Relaxed structures: Ti2ZnGe3

Films of Ti2ZnGe3 with (010) faces were cut to different thicknesses. Each has the bulk's composition, and bare surfaces. Indices refer to the conventional cell of the ordered crystal (Amm2). The in-plane lattice was held at the bulk's, and all atoms relaxed.

Ti2ZnGe3 (Amm2), relaxed in PBEsol:
{"group": "Amm2", "cell": {"a": 3.649, "b": 3.652, "c": 13.812}, "sites": [["Ge", "2a", 0, 0, 0.6665], ["Ge", "2b", 0.5, 0, 0.5276], ["Ge", "2b", 0.5, 0, 0.8494], ["Ti", "2a", 0, 0, 0.0005], ["Ti", "2b", 0.5, 0, 0.1908], ["Zn", "2a", 0, 0, 0.3439]]}

The (010) surface of Ti2ZnGe3 (Amm2), 3.7 Å film, relaxed in r2SCAN:
12
Lattice="3.6642 0 0 0 13.9768 0 0 0 14.8262" pbc="T T F"
Ge 0 1.63 5
Ge 1.832 13.873 5.147
Ti 1.832 2.697 6.431
Zn 0 11.21 7.146
Ge 1.832 5.872 7.249
Ti 0 7.749 7.37
Ti 0 0.76 7.456
Ge 1.832 12.861 7.577
Zn 0 4.221 7.68
Ti 1.832 9.686 8.395
Ge 1.832 6.885 9.68
Ge 0 8.618 9.827

The (010) surface of Ti2ZnGe3 (Amm2), 3.7 Å film, relaxed in PBEsol:
12
Lattice="3.6489 0 0 0 13.8119 0 0 0 14.8262" pbc="T T F"
Ge 0 1.646 4.995
Ge 1.824 13.706 5.192
Ti 1.824 2.678 6.45
Zn 0 11.03 7.078
Ge 1.824 5.779 7.224
Ti 0 0.778 7.441
Ti 0 7.684 7.385
Ge 1.824 12.685 7.602
Zn 0 4.124 7.748
Ti 1.824 9.584 8.376
Ge 1.824 6.8 9.635
Ge 0 8.552 9.831

The (010) surface of Ti2ZnGe3 (Amm2), 5.5 Å film, relaxed in r2SCAN (doubtful: the cell's symmetry or starting geometry may have kept it from a lower structure):
18
Lattice="3.6642 0 0 0 13.9768 0 0 0 16.6523" pbc="T T F"
Ge 1.832 0.648 6.364
Ge 0 2.421 6.354
Ge 1.832 5.016 6.483
Ti 0 7.018 6.473
Ti 1.832 9.405 6.613
Zn 0 11.455 6.686
Ti 0 0.291 8.326
Ti 1.832 2.7 8.326
Zn 0 4.794 8.326
Ge 1.832 7.117 8.326
Ge 0 9.097 8.326
Ge 1.832 12.203 8.326
Ti 1.832 9.405 10.039
Zn 0 11.455 9.967
Ge 1.832 5.016 10.169
Ti 0 7.018 10.179
Ge 1.832 0.648 10.288
Ge 0 2.421 10.299

The (010) surface of Ti2ZnGe3 (Amm2), 5.5 Å film, relaxed in PBEsol (doubtful: the cell's symmetry or starting geometry may have kept it from a lower structure):
18
Lattice="3.6489 0 0 0 13.8119 0 0 0 16.6523" pbc="T T F"
Ge 1.824 0.549 6.348
Ge 0 2.447 6.322
Ge 1.824 4.843 6.493
Ti 0 6.913 6.516
Ti 1.824 9.33 6.629
Zn 0 11.437 6.618
Ti 0 0.332 8.326
Ti 1.824 2.607 8.326
Zn 0 4.687 8.326
Ge 1.824 7.056 8.326
Ge 0 9.052 8.326
Ge 1.824 12.078 8.326
Ti 1.824 9.33 10.023
Zn 0 11.437 10.035
Ti 0 6.913 10.136
Ge 1.824 4.843 10.16
Ge 1.824 0.549 10.304
Ge 0 2.447 10.331

The (010) surface of Ti2ZnGe3 (Amm2), 7.3 Å film, relaxed in r2SCAN:
24
Lattice="3.6642 0 0 0 13.9768 0 0 0 18.4785" pbc="T T F"
Ti 0 6.384 6.326
Zn 0 12.413 6.391
Ti 1.832 10.329 6.464
Ge 1.832 4.446 6.552
Ge 1.832 0.352 6.75
Ge 0 2.305 6.676
Ge 1.832 7.294 7.792
Ge 0 9.242 7.811
Zn 0 4.602 8.345
Ge 1.832 12.078 8.363
Ti 0 0.144 8.826
Ti 1.832 2.495 8.791
Ti 0 7.133 9.653
Ti 1.832 9.483 9.688
Ge 1.832 5.09 10.115
Zn 0 11.591 10.133
Ge 1.832 0.306 10.687
Ge 0 2.254 10.668
Ge 1.832 7.34 11.729
Ge 0 9.294 11.803
Ge 1.832 11.434 11.927
Ti 1.832 3.34 12.015
Zn 0 5.425 12.088
Ti 0 13.373 12.152

The (010) surface of Ti2ZnGe3 (Amm2), 7.3 Å film, relaxed in PBEsol:
24
Lattice="3.6489 0 0 0 13.8119 0 0 0 18.4785" pbc="T T F"
Zn 0 12.065 6.328
Ti 0 6.524 6.411
Ge 0 2.298 6.547
Ti 1.824 9.951 6.482
Ge 1.824 0.329 6.583
Ge 1.824 4.517 6.569
Ge 1.824 7.225 7.99
Ge 0 9.189 8.016
Ge 1.824 11.881 8.285
Zn 0 4.615 8.362
Ti 1.824 2.491 8.631
Ti 0 0.146 8.651
Ti 0 7.052 9.828
Ti 1.824 9.397 9.848
Zn 0 11.521 10.116
Ge 1.824 4.975 10.193
Ge 1.824 0.319 10.489
Ge 0 2.284 10.463
Ge 1.824 7.235 11.895
Ge 0 9.204 11.931
Ge 1.824 11.423 11.909
Ti 1.824 3.045 11.997
Ti 0 13.43 12.068
Zn 0 5.159 12.151
